Relaxed structures from a DFT study of these cases:
- bis(tert-butylimido)bis(dimethylamido)molybdenum adsorbed on a full inhibitor layer of aniline (bound by aniline + OH* → C6H6N* + H2O; 4.5 per nm²) on amorphous Al2O3 with 7.2 OH per nm²
- the reaction [C6H6N]* + Mo(NtBu)2(NMe2)2 → NMe2* + [C6H6N]Mo(NtBu)2(NMe2) (Mo(NtBu)2(NMe2)2 = bis(tert-butylimido)bis(dimethylamido)molybdenum) at a full inhibitor layer of aniline (bound by aniline + OH* → C6H6N* + H2O; 4.5 per nm²) on amorphous Al2O3 with 7.2 OH per nm²
- the reaction O-H* + Mo(NtBu)2(NMe2)2 → O-Mo(NtBu)2(NMe2)* + HNMe2 (Mo(NtBu)2(NMe2)2 = bis(tert-butylimido)bis(dimethylamido)molybdenum) at a full inhibitor layer of aniline (bound by aniline + OH* → C6H6N* + H2O; 4.5 per nm²) on amorphous Al2O3 with 7.2 OH per nm²
- bis(tert-butylimido)bis(dimethylamido)molybdenum adsorbed on a full inhibitor layer of aniline (bound by aniline + OH* → C6H6N* + H2O; 4.5 per nm²), less one molecule per cell, on amorphous Al2O3 with 7.2 OH per nm²
- the reaction [C6H5N]H* + Mo(NtBu)2(NMe2)2 → [C6H5N]Mo(NtBu)2(NMe2)* + HNMe2 (Mo(NtBu)2(NMe2)2 = bis(tert-butylimido)bis(dimethylamido)molybdenum) at a full inhibitor layer of aniline (bound by aniline + OH* → C6H6N* + H2O; 4.5 per nm²), less one molecule per cell, on amorphous Al2O3 with 7.2 OH per nm²
- the reaction O-H* + Mo(NtBu)2(NMe2)2 → O-Mo(NtBu)2(NMe2)* + HNMe2 (Mo(NtBu)2(NMe2)2 = bis(tert-butylimido)bis(dimethylamido)molybdenum) at a full inhibitor layer of aniline (bound by aniline + OH* → C6H6N* + H2O; 4.5 per nm²), less one molecule per cell, on amorphous Al2O3 with 7.2 OH per nm²

They can include metastable forms and reference structures, such as a clean host or a free molecule. Learned potentials proposed many of the starting structures, and made any amorphous part.

A slab (Al36C26H39N5O56), relaxed in r2SCAN+rVV10 with the first 52 atoms held:
162
Lattice="10.3634 0 0 -0.0736 10.699 0 0 0 35" pbc="T T F"
H 0.559 4.656 6
H 9.607 0.713 6.199
H 5.632 10.403 6.731
O 0.467 5.129 6.829
O 9.748 10.666 6.761
H 9.216 6.821 7.071
O 5.081 10.394 7.52
H 5.85 3.325 7.611
H 1.074 0.032 7.696
O 8.667 6.339 7.703
O 9.895 2.857 7.856
O 7.309 9.059 7.923
O 7.394 1.112 8.008
O 5.21 2.731 8.013
O 2.407 3.369 8.13
Al 9.449 4.684 8.081
Al 1.776 5.05 8.104
O 2.843 6.349 8.106
Al 8.641 10.293 8.097
O 1.708 0.529 8.281
Al 1.059 2.227 8.485
Al 5.694 1.061 8.626
O 7.882 4.029 8.639
O 9.609 8.793 8.656
Al 8.473 2.212 8.85
Al 5.698 9.097 8.78
Al 8.071 7.672 8.858
O 3.776 9.044 9.201
Al 3.864 3.176 9.336
O 0.419 4.942 9.326
O 9.387 0.712 9.424
Al 3.141 7.388 9.432
O 4.031 1.361 9.509
O 6.329 7.542 9.528
Al 2.936 10.63 9.5
O 5.972 10.427 9.972
Al 6.879 4.149 10.114
O 0.801 2.328 10.245
O 5.134 4.168 10.174
Al 10.305 8.272 10.16
O 1.593 7.613 10.329
O 9.011 7.104 10.36
O 7.605 2.534 10.503
O 2.728 4.054 10.619
Al 0.226 0.58 10.739
O 4.096 6.629 10.674
Al 0.954 4.024 10.781
O 1.936 10.629 10.955
O 7.274 5.504 11.122
Al 5.875 6.843 11.183
O 9.971 9.604 11.252
Al 4.009 4.947 11.604
Al 5.853 10.089 11.641
Al 8.883 5.883 11.666
O 10.086 4.555 11.964
Al 8.092 1.854 12.069
Al 2.118 7.327 12.087
O 9.783 1.311 12.223
O 6.387 8.468 12.204
O 7.007 0.52 12.5
O 2.53 5.675 12.597
O 5.286 5.946 12.636
O 2.954 8.664 12.681
Al 2.6 10.368 12.68
O 4.512 10.672 12.705
O 4.473 3.577 12.761
O 0.423 7.519 12.797
Al 10.143 9.178 12.9
O 7.578 3.105 13.152
O 2.348 1.407 13.314
O 8.657 5.923 13.479
O 0.921 10.21 13.619
Al 6.005 3.531 13.701
Al 0.423 1.21 13.756
Al 3.544 2.529 13.824
Al 5.802 0.56 13.853
Al 9.822 4.379 13.856
Al 7.093 8.592 13.888
O 8.853 8.602 13.932
Al 9.887 7.006 14.308
O 0.25 2.88 14.355
Al 2.375 5.436 14.36
Al 5.161 6.232 14.364
O 5.193 2.042 14.509
O 0.637 5.61 14.553
O 2.623 3.698 14.805
O 6.584 7.203 14.793
O 6.65 10.102 14.836
O 9.327 0.884 14.943
H 1.697 3.32 14.894
O 6.127 4.787 14.916
Al 7.697 5.658 15.131
O 3.623 6.349 15.076
O 8.742 4.197 15.341
Al 9.322 2.553 15.795
Al 8.065 0.102 15.891
H 0.879 0.252 15.869
H 6.843 2.246 15.909
H 2.97 9.874 15.934
N 9.012 6.837 16.025
H 8.62 7.752 16.278
C 1.638 0.681 16.507
N 7.541 1.841 16.531
C 2.863 0.03 16.585
H 1.254 7.238 16.652
H 6.037 8.669 16.808
H 5.812 3.776 17.095
N 0.11 2.436 17.236
C 9.715 6.377 17.201
N 8.509 9.622 17.174
C 1.308 1.773 17.339
C 0.699 6.675 17.398
C 3.81 0.408 17.529
H 9.444 9.779 17.548
H 4.685 10.593 17.62
C 7.163 2.278 17.842
C 6.423 8.529 17.81
H 0.008 3.122 17.975
C 6.259 3.334 17.98
H 7.968 5.471 18.064
C 7.708 8.988 18.134
C 9.027 5.674 18.184
C 2.275 2.128 18.304
C 3.486 1.452 18.403
H 4.663 7.511 18.463
C 1.351 6.248 18.55
H 2.405 6.47 18.679
C 5.649 7.862 18.752
H 8.421 0.888 18.888
C 7.712 1.699 18.985
H 2.059 2.944 18.987
H 1.211 8.791 18.954
H 4.205 1.762 19.153
C 5.921 3.811 19.24
H 5.224 4.636 19.325
C 9.674 5.255 19.34
O 1.045 9.685 19.258
C 8.184 8.761 19.435
C 0.659 5.536 19.525
H 9.183 9.101 19.693
C 6.128 7.641 20.039
H 9.114 4.711 20.093
H 4.402 9.464 20.125
C 7.349 2.165 20.242
Al 2.237 10.527 20.166
C 6.461 3.227 20.38
H 1.167 5.207 20.424
C 7.401 8.1 20.367
H 10.044 0.815 20.613
H 0.2 2.508 20.628
O 3.735 9.901 20.654
H 5.519 7.132 20.776
H 7.77 1.692 21.121
N 1.653 1.081 21.245
C 0.291 1.54 21.155
H 6.187 3.588 21.363
H 7.793 7.94 21.365
H 2.543 2.994 21.492
H 3.517 1.61 22.034
C 2.498 1.997 21.971
H 10.209 1.681 22.152
H 2.134 2.157 22.996

A molecule (C16H30MoN4), relaxed in r2SCAN+rVV10:
51
C16H30MoN4
N 1.243 -1.101 -1.179
C 2.607 -0.912 -1.05
C 3.471 -1.121 -2.137
C 4.837 -0.929 -2.006
C 5.384 -0.524 -0.793
C 4.537 -0.319 0.291
C 3.17 -0.513 0.172
H 0.984 -1.421 -2.102
H 3.056 -1.433 -3.09
H 5.481 -1.095 -2.862
H 6.452 -0.374 -0.693
H 4.945 -0.009 1.247
H 2.521 -0.352 1.026
Mo -0.246 -0.677 0.091
C -1.102 2.642 1.988
C 0.097 2.299 1.099
C 1.406 2.605 1.837
C 0.039 3.093 -0.21
N 0.069 0.892 0.795
H -1.071 2.058 2.909
H -2.035 2.418 1.47
H -1.091 3.703 2.248
H 2.262 2.351 1.209
H 1.459 3.665 2.093
H 1.468 2.022 2.758
H -0.889 2.878 -0.743
H 0.877 2.819 -0.852
H 0.086 4.165 -0.007
C -3.884 -1.606 -1.522
C -2.943 -0.396 -1.496
C -2.637 0.066 -2.924
C -3.578 0.746 -0.698
N -1.707 -0.796 -0.874
H -3.428 -2.428 -2.075
H -4.089 -1.946 -0.506
H -4.83 -1.346 -2
H -2.17 -0.739 -3.493
H -3.557 0.362 -3.434
H -1.955 0.918 -2.907
H -3.763 0.432 0.33
H -4.526 1.047 -1.149
H -2.91 1.608 -0.68
C -1.029 -3.232 1.427
N -0.337 -1.965 1.563
C 0.144 -1.748 2.913
H -1.876 -3.294 2.125
H -0.352 -4.068 1.649
H -1.406 -3.358 0.414
H 0.614 -0.77 2.997
H 0.88 -2.513 3.191
H -0.682 -1.805 3.636

A slab (Al36C36H64MoN8O57), relaxed in r2SCAN+rVV10 with the first 52 atoms held:
202
Lattice="10.3634 0 0 -0.0736 10.699 0 0 0 35" pbc="T T F"
H 0.559 4.656 6
H 9.607 0.713 6.199
H 5.632 10.403 6.731
O 0.467 5.129 6.829
O 9.748 10.666 6.761
H 9.216 6.821 7.071
O 5.081 10.394 7.52
H 5.85 3.325 7.611
H 1.074 0.032 7.696
O 8.667 6.339 7.703
O 9.895 2.857 7.856
O 7.309 9.059 7.923
O 7.394 1.112 8.008
O 5.21 2.731 8.013
O 2.407 3.369 8.13
Al 9.449 4.684 8.081
Al 1.776 5.05 8.104
O 2.843 6.349 8.106
Al 8.641 10.293 8.097
O 1.708 0.529 8.281
Al 1.059 2.227 8.485
Al 5.694 1.061 8.626
O 7.882 4.029 8.639
O 9.609 8.793 8.656
Al 8.473 2.212 8.85
Al 5.698 9.097 8.78
Al 8.071 7.672 8.858
O 3.776 9.044 9.201
Al 3.864 3.176 9.336
O 0.419 4.942 9.326
O 9.387 0.712 9.424
Al 3.141 7.388 9.432
O 4.031 1.361 9.509
O 6.329 7.542 9.528
Al 2.936 10.63 9.5
O 5.972 10.427 9.972
Al 6.879 4.149 10.114
O 0.801 2.328 10.245
O 5.134 4.168 10.174
Al 10.305 8.272 10.16
O 1.593 7.613 10.329
O 9.011 7.104 10.36
O 7.605 2.534 10.503
O 2.728 4.054 10.619
Al 0.226 0.58 10.739
O 4.096 6.629 10.674
Al 0.954 4.024 10.781
O 1.936 10.629 10.955
O 7.274 5.504 11.122
Al 5.875 6.843 11.183
O 9.971 9.604 11.252
Al 4.009 4.947 11.604
Al 5.859 10.109 11.638
Al 8.902 5.922 11.704
O 10.06 4.527 11.948
Al 8.005 1.804 12.087
Al 1.999 7.28 12.075
O 9.725 1.302 12.227
O 6.358 8.461 12.221
O 4.375 10.567 12.512
O 6.857 0.547 12.579
O 2.496 5.664 12.57
O 5.239 5.965 12.622
O 0.276 7.401 12.623
Al 2.541 10.404 12.672
O 4.485 3.577 12.778
Al 10.111 9.11 12.896
O 2.729 8.555 13.062
O 7.609 3.109 13.168
O 2.32 1.412 13.359
O 8.616 5.89 13.502
O 0.882 10.228 13.531
Al 6.007 3.383 13.746
Al 0.354 1.196 13.761
Al 3.527 2.538 13.812
Al 9.692 4.304 13.826
Al 7.099 8.544 13.91
O 8.841 8.56 13.93
Al 5.444 0.233 14.017
Al 2.26 5.424 14.304
Al 5.154 6.192 14.326
O 0.228 2.861 14.399
Al 9.944 6.996 14.404
O 5.107 1.916 14.488
O 0.554 5.478 14.509
O 2.62 3.743 14.787
O 6.519 7.165 14.817
O 6.727 10.051 14.828
H 1.676 3.367 14.869
O 6.033 4.734 14.903
O 3.507 6.593 14.881
Al 2.838 8.359 14.943
O 4.142 9.792 14.923
O 9.449 0.825 15.057
Al 7.66 5.614 15.114
O 0.978 7.976 15.105
O 8.647 4.129 15.352
Al 9.319 2.532 15.844
Al 8.125 0.003 15.875
H 6.821 2.079 15.92
O 8.894 6.716 15.91
H 4.405 9.709 15.857
H 1.92 1.513 16.063
H 0.841 8.104 16.055
H 8.598 7.552 16.317
N 7.539 1.711 16.543
N 2.805 8.738 16.794
H 4.101 0.919 17.004
H 2.752 9.732 17
C 2.079 1.602 17.133
H 5.772 3.601 17.113
H 2.715 6.087 17.146
N 8.462 9.414 17.104
N 10.239 2.604 17.43
H 9.416 9.294 17.431
H 5.95 10.204 17.615
C 3.304 1.233 17.674
C 2.162 8.059 17.818
C 1.051 2.125 17.945
C 7.156 2.134 17.852
C 2.158 6.652 17.885
C 6.233 3.171 17.996
C 7.543 8.794 17.972
C 6.235 9.276 18.105
H 9.677 3.004 18.174
H 8.911 7.262 18.615
C 7.9 7.646 18.694
C 1.49 8.76 18.843
H 1.495 9.848 18.829
H 8.44 0.758 18.893
H 1.538 4.9 18.937
C 1.511 5.985 18.915
C 5.313 8.622 18.912
C 3.542 1.288 19.042
C 7.731 1.571 18.994
H 4.314 9.028 19.011
C 1.306 2.162 19.335
C 5.894 3.644 19.256
H 5.173 4.449 19.339
H 4.504 1.003 19.45
C 6.972 6.996 19.493
C 5.67 7.471 19.604
C 2.517 1.747 19.865
C 0.86 6.691 19.922
C 0.863 8.082 19.877
H 0.527 2.54 19.992
H 7.269 6.107 20.038
H 4.952 6.962 20.237
C 7.391 2.057 20.252
C 6.477 3.097 20.392
H 0.369 6.168 20.734
H 0.367 8.651 20.657
H 2.673 1.803 20.938
H 7.842 1.609 21.13
H 3.957 4.523 21.23
H 3.609 8.548 21.263
H 5.75 9.981 21.33
H 6.22 3.477 21.373
H 8.815 7.462 21.451
H 2.253 4.467 21.696
H 3.11 6.016 21.682
H 8.572 5.055 21.768
H 4.864 0.646 21.931
C 3.211 4.952 21.902
H 2.697 9.942 21.85
C 3.275 9.068 22.161
C 5.361 10.461 22.229
C 8.478 7.63 22.482
H 7.938 8.575 22.511
H 2.621 8.397 22.722
H 6.276 0.088 22.846
C 8.287 5.262 22.812
N 7.628 6.544 22.924
H 4.534 2.805 22.999
C 4.471 9.492 23.018
H 9.376 7.716 23.115
H 7.633 4.459 23.151
C 3.617 4.741 23.361
H 9.208 5.234 23.414
N 5.259 8.345 23.38
H 2.826 2.722 23.47
C 3.772 3.242 23.647
N 4.881 5.387 23.614
Mo 5.916 6.796 23.867
H 3.445 0.344 24.059
H 1.59 4.836 24.143
H 2.429 6.4 24.087
C 2.551 5.335 24.291
C 3.976 10.166 24.302
H 4.067 3.075 24.685
H 3.37 9.471 24.886
H 4.819 10.489 24.915
H 2.849 5.216 25.334
N 6.186 6.899 25.813
H 6.68 8.937 25.775
H 5.699 4.903 26.213
C 6.523 8.133 26.493
C 5.985 5.809 26.744
H 7.442 8.018 27.084
H 5.722 8.438 27.184
H 6.902 5.602 27.314
H 5.198 6.054 27.473

A slab (Al36C36H64MoN8O57), relaxed in r2SCAN+rVV10 with the first 52 atoms held:
202
Lattice="10.3634 0 0 -0.0736 10.699 0 0 0 35" pbc="T T F"
H 0.559 4.656 6
H 9.607 0.713 6.199
H 5.632 10.403 6.731
O 0.467 5.129 6.829
O 9.748 10.666 6.761
H 9.216 6.821 7.071
O 5.081 10.394 7.52
H 5.85 3.325 7.611
H 1.074 0.032 7.696
O 8.667 6.339 7.703
O 9.895 2.857 7.856
O 7.309 9.059 7.923
O 7.394 1.112 8.008
O 5.21 2.731 8.013
O 2.407 3.369 8.13
Al 9.449 4.684 8.081
Al 1.776 5.05 8.104
O 2.843 6.349 8.106
Al 8.641 10.293 8.097
O 1.708 0.529 8.281
Al 1.059 2.227 8.485
Al 5.694 1.061 8.626
O 7.882 4.029 8.639
O 9.609 8.793 8.656
Al 8.473 2.212 8.85
Al 5.698 9.097 8.78
Al 8.071 7.672 8.858
O 3.776 9.044 9.201
Al 3.864 3.176 9.336
O 0.419 4.942 9.326
O 9.387 0.712 9.424
Al 3.141 7.388 9.432
O 4.031 1.361 9.509
O 6.329 7.542 9.528
Al 2.936 10.63 9.5
O 5.972 10.427 9.972
Al 6.879 4.149 10.114
O 0.801 2.328 10.245
O 5.134 4.168 10.174
Al 10.305 8.272 10.16
O 1.593 7.613 10.329
O 9.011 7.104 10.36
O 7.605 2.534 10.503
O 2.728 4.054 10.619
Al 0.226 0.58 10.739
O 4.096 6.629 10.674
Al 0.954 4.024 10.781
O 1.936 10.629 10.955
O 7.274 5.504 11.122
Al 5.875 6.843 11.183
O 9.971 9.604 11.252
Al 4.009 4.947 11.604
Al 5.861 10.109 11.638
Al 8.9 5.922 11.705
O 10.063 4.531 11.952
Al 8.004 1.803 12.088
Al 1.998 7.282 12.078
O 9.724 1.301 12.224
O 6.359 8.458 12.219
O 4.374 10.563 12.508
O 6.858 0.545 12.58
O 2.493 5.663 12.569
O 5.243 5.96 12.617
O 0.28 7.41 12.638
Al 2.539 10.402 12.676
O 4.482 3.579 12.778
Al 10.107 9.117 12.897
O 2.731 8.554 13.065
O 7.605 3.109 13.167
O 2.315 1.416 13.349
O 8.62 5.896 13.506
O 0.881 10.228 13.538
Al 6.005 3.383 13.743
Al 0.35 1.198 13.758
Al 3.521 2.54 13.808
Al 9.699 4.312 13.831
Al 7.096 8.541 13.907
O 8.839 8.568 13.938
Al 5.427 0.233 14.017
Al 2.262 5.426 14.304
Al 5.16 6.186 14.318
O 0.225 2.861 14.399
Al 9.948 7.006 14.417
O 5.1 1.918 14.484
O 0.557 5.486 14.518
O 2.619 3.745 14.787
O 6.52 7.162 14.814
O 6.702 10.04 14.825
H 1.677 3.37 14.876
O 6.035 4.732 14.903
O 3.515 6.592 14.867
Al 2.847 8.355 14.949
O 4.094 9.833 14.925
O 9.424 0.825 15.035
Al 7.662 5.615 15.115
O 0.987 7.98 15.135
O 8.648 4.133 15.352
Al 9.301 2.526 15.834
Al 8.104 0.002 15.858
H 6.789 2.074 15.901
O 8.89 6.721 15.922
H 4.322 9.768 15.87
H 1.922 1.544 16.022
H 0.875 8.065 16.093
H 8.593 7.558 16.329
N 7.509 1.708 16.521
N 2.867 8.683 16.816
H 4.101 0.941 16.959
H 2.7 9.661 17.043
C 2.061 1.565 17.098
H 5.758 3.614 17.119
H 3.11 6.031 17.136
N 8.47 9.418 17.086
N 10.215 2.549 17.422
H 9.44 9.33 17.375
C 3.286 1.19 17.634
H 5.909 10.067 17.552
C 7.131 2.124 17.834
C 2.324 7.911 17.836
C 1.016 2.028 17.924
C 2.493 6.513 17.884
C 6.221 3.171 17.995
C 7.611 8.832 18.034
C 6.275 9.235 18.149
H 9.655 2.921 18.181
H 9.091 7.464 18.787
H 8.405 0.72 18.852
H 2.084 4.68 18.907
C 1.933 5.756 18.902
C 8.061 7.798 18.866
C 1.581 8.51 18.874
H 1.458 9.591 18.881
C 3.501 1.163 19.006
C 7.706 1.542 18.964
C 5.422 8.624 19.057
H 4.393 8.957 19.122
C 1.243 1.964 19.317
C 5.905 3.644 19.262
H 4.467 0.884 19.407
H 5.194 4.458 19.365
C 2.449 1.53 19.843
C 7.205 7.194 19.775
C 1.199 6.362 19.918
C 5.877 7.598 19.877
C 1.042 7.744 19.899
H 0.444 2.285 19.982
C 7.389 2.025 20.226
C 6.498 3.08 20.384
H 7.58 6.391 20.4
H 5.204 7.122 20.58
H 0.766 5.769 20.715
H 0.48 8.238 20.683
H 2.58 1.491 20.92
H 7.846 1.565 21.093
H 3.326 9.361 21.17
H 5.324 0.12 21.391
H 6.261 3.45 21.374
H 0.028 0.109 21.467
H 3.922 3.691 21.521
H 2.192 3.906 21.788
H 3.268 5.311 21.855
C 3.182 4.248 22.098
H 8.682 10.457 22.072
C 3.295 9.292 22.267
C 9.745 10.456 22.329
H 10.279 2.478 22.427
C 5.218 0.107 22.486
H 10.038 9.426 22.541
H 3.917 8.431 22.556
H 2.27 9.092 22.57
H 5.53 1.078 22.874
H 5.836 10.039 22.865
N 3.779 10.516 22.873
H 8.649 2.189 23.077
C 9.718 2.093 23.282
H 5.545 3.985 23.51
C 10.094 0.635 23.558
C 3.376 4.016 23.599
H 4.86 5.592 23.817
N 1.131 0.536 23.868
N 3.311 2.606 23.876
C 4.756 4.527 24.035
Mo 2.825 0.934 24.127
H 1.298 4.404 24.065
H 9.958 2.707 24.152
H 2.348 5.828 24.204
C 2.283 4.751 24.382
H 8.22 0.166 24.548
C 9.291 0.113 24.756
H 9.48 9.774 24.965
H 4.895 4.377 25.107
H 2.389 4.565 25.452
H 9.506 0.709 25.644
N 3.243 0.496 25.999
H 4.77 1.919 26.19
H 1.678 9.734 26.167
C 4.283 1.14 26.774
C 2.481 10.173 26.758
H 5.048 0.416 27.09
H 3.168 9.369 27.057
H 3.867 1.596 27.685
H 2.047 10.594 27.677

A slab (Al36C36H64MoN8O57), relaxed in r2SCAN+rVV10 with the first 52 atoms held:
202
Lattice="10.3634 0 0 -0.0736 10.699 0 0 0 35" pbc="T T F"
H 0.559 4.656 6
H 9.607 0.713 6.199
H 5.632 10.403 6.731
O 0.467 5.129 6.829
O 9.748 10.666 6.761
H 9.216 6.821 7.071
O 5.081 10.394 7.52
H 5.85 3.325 7.611
H 1.074 0.032 7.696
O 8.667 6.339 7.703
O 9.895 2.857 7.856
O 7.309 9.059 7.923
O 7.394 1.112 8.008
O 5.21 2.731 8.013
O 2.407 3.369 8.13
Al 9.449 4.684 8.081
Al 1.776 5.05 8.104
O 2.843 6.349 8.106
Al 8.641 10.293 8.097
O 1.708 0.529 8.281
Al 1.059 2.227 8.485
Al 5.694 1.061 8.626
O 7.882 4.029 8.639
O 9.609 8.793 8.656
Al 8.473 2.212 8.85
Al 5.698 9.097 8.78
Al 8.071 7.672 8.858
O 3.776 9.044 9.201
Al 3.864 3.176 9.336
O 0.419 4.942 9.326
O 9.387 0.712 9.424
Al 3.141 7.388 9.432
O 4.031 1.361 9.509
O 6.329 7.542 9.528
Al 2.936 10.63 9.5
O 5.972 10.427 9.972
Al 6.879 4.149 10.114
O 0.801 2.328 10.245
O 5.134 4.168 10.174
Al 10.305 8.272 10.16
O 1.593 7.613 10.329
O 9.011 7.104 10.36
O 7.605 2.534 10.503
O 2.728 4.054 10.619
Al 0.226 0.58 10.739
O 4.096 6.629 10.674
Al 0.954 4.024 10.781
O 1.936 10.629 10.955
O 7.274 5.504 11.122
Al 5.875 6.843 11.183
O 9.971 9.604 11.252
Al 4.009 4.947 11.604
Al 5.859 10.109 11.638
Al 8.902 5.923 11.704
O 10.06 4.527 11.949
Al 8.005 1.804 12.087
Al 1.998 7.28 12.075
O 9.725 1.302 12.227
O 6.358 8.461 12.222
O 4.375 10.567 12.512
O 6.858 0.546 12.579
O 2.496 5.664 12.57
O 5.239 5.964 12.622
O 0.275 7.401 12.622
Al 2.541 10.404 12.672
O 4.485 3.577 12.778
Al 10.111 9.11 12.896
O 2.729 8.555 13.062
O 7.609 3.109 13.168
O 2.32 1.411 13.359
O 8.616 5.889 13.502
O 0.881 10.228 13.531
Al 6.007 3.384 13.745
Al 0.353 1.196 13.762
Al 3.527 2.538 13.812
Al 9.692 4.304 13.826
Al 7.099 8.544 13.911
O 8.841 8.56 13.93
Al 5.443 0.233 14.018
Al 2.26 5.423 14.303
Al 5.154 6.192 14.325
O 0.229 2.861 14.399
Al 9.944 6.996 14.404
O 5.107 1.916 14.488
O 0.554 5.478 14.509
O 2.618 3.743 14.785
O 6.519 7.165 14.818
O 6.728 10.052 14.828
H 1.672 3.366 14.863
O 6.033 4.734 14.902
O 3.507 6.593 14.88
Al 2.838 8.359 14.944
O 4.143 9.791 14.924
O 9.448 0.826 15.058
Al 7.66 5.614 15.114
O 0.977 7.976 15.105
O 8.647 4.129 15.352
Al 9.318 2.533 15.846
Al 8.124 0.004 15.877
H 6.821 2.078 15.917
O 8.894 6.715 15.911
H 4.407 9.708 15.857
H 1.917 1.517 16.061
H 0.841 8.104 16.055
H 8.598 7.55 16.32
N 7.537 1.712 16.542
N 2.805 8.739 16.794
H 4.099 0.923 16.999
H 2.753 9.732 17.001
C 2.076 1.604 17.132
H 5.772 3.606 17.101
H 2.713 6.088 17.145
N 8.463 9.416 17.105
N 10.236 2.603 17.433
H 9.418 9.298 17.433
H 5.945 10.193 17.609
C 3.303 1.235 17.67
C 7.15 2.139 17.85
C 2.16 8.059 17.817
C 1.049 2.124 17.946
C 2.155 6.653 17.883
C 6.229 3.178 17.987
C 7.546 8.793 17.972
C 6.234 9.268 18.103
H 9.674 3 18.178
H 8.922 7.271 18.622
C 7.908 7.649 18.698
C 1.488 8.76 18.842
H 1.494 9.848 18.829
H 8.428 0.763 18.899
H 1.531 4.9 18.932
C 1.505 5.985 18.911
C 5.316 8.611 18.911
C 3.542 1.287 19.038
C 7.72 1.578 18.996
H 4.315 9.013 19.009
C 5.886 3.656 19.244
C 1.305 2.157 19.335
H 5.165 4.462 19.322
H 4.504 1.002 19.444
C 6.983 6.997 19.5
C 5.679 7.465 19.608
C 2.517 1.743 19.863
C 0.855 6.691 19.918
C 0.859 8.081 19.875
H 0.526 2.533 19.994
H 7.285 6.112 20.048
C 7.377 2.07 20.25
H 4.965 6.956 20.245
C 6.464 3.112 20.383
H 0.361 6.168 20.729
H 0.362 8.65 20.654
H 2.673 1.796 20.936
H 7.826 1.625 21.131
H 3.94 4.508 21.214
H 3.618 8.537 21.268
H 5.749 9.979 21.323
H 6.204 3.496 21.363
H 8.805 7.483 21.492
H 3.094 6.007 21.648
H 2.236 4.459 21.677
H 8.555 5.065 21.782
H 2.696 9.929 21.842
H 4.858 0.648 21.909
C 3.194 4.945 21.879
C 3.28 9.062 22.161
C 5.358 10.468 22.217
C 8.485 7.631 22.532
H 7.958 8.583 22.591
H 2.629 8.393 22.727
H 6.272 0.103 22.83
C 8.271 5.261 22.828
H 4.516 2.814 23.003
N 7.626 6.547 22.961
C 4.471 9.503 23.015
H 7.608 4.46 23.156
H 9.392 7.691 23.154
C 3.597 4.753 23.342
H 9.191 5.213 23.43
N 5.27 8.367 23.394
H 2.808 2.735 23.476
C 3.754 3.257 23.646
N 4.856 5.408 23.592
Mo 5.898 6.804 23.876
H 3.433 0.36 24.038
H 2.402 6.418 24.041
H 1.566 4.853 24.116
C 2.525 5.356 24.26
C 3.971 10.189 24.292
H 4.05 3.103 24.685
H 3.37 9.495 24.883
H 4.812 10.524 24.901
H 2.821 5.253 25.306
N 6.134 6.879 25.827
H 6.662 8.909 25.812
H 5.597 4.891 26.208
C 6.517 8.093 26.519
C 5.912 5.782 26.746
H 7.453 7.951 27.076
H 5.744 8.395 27.242
H 6.826 5.544 27.307
H 5.136 6.042 27.483
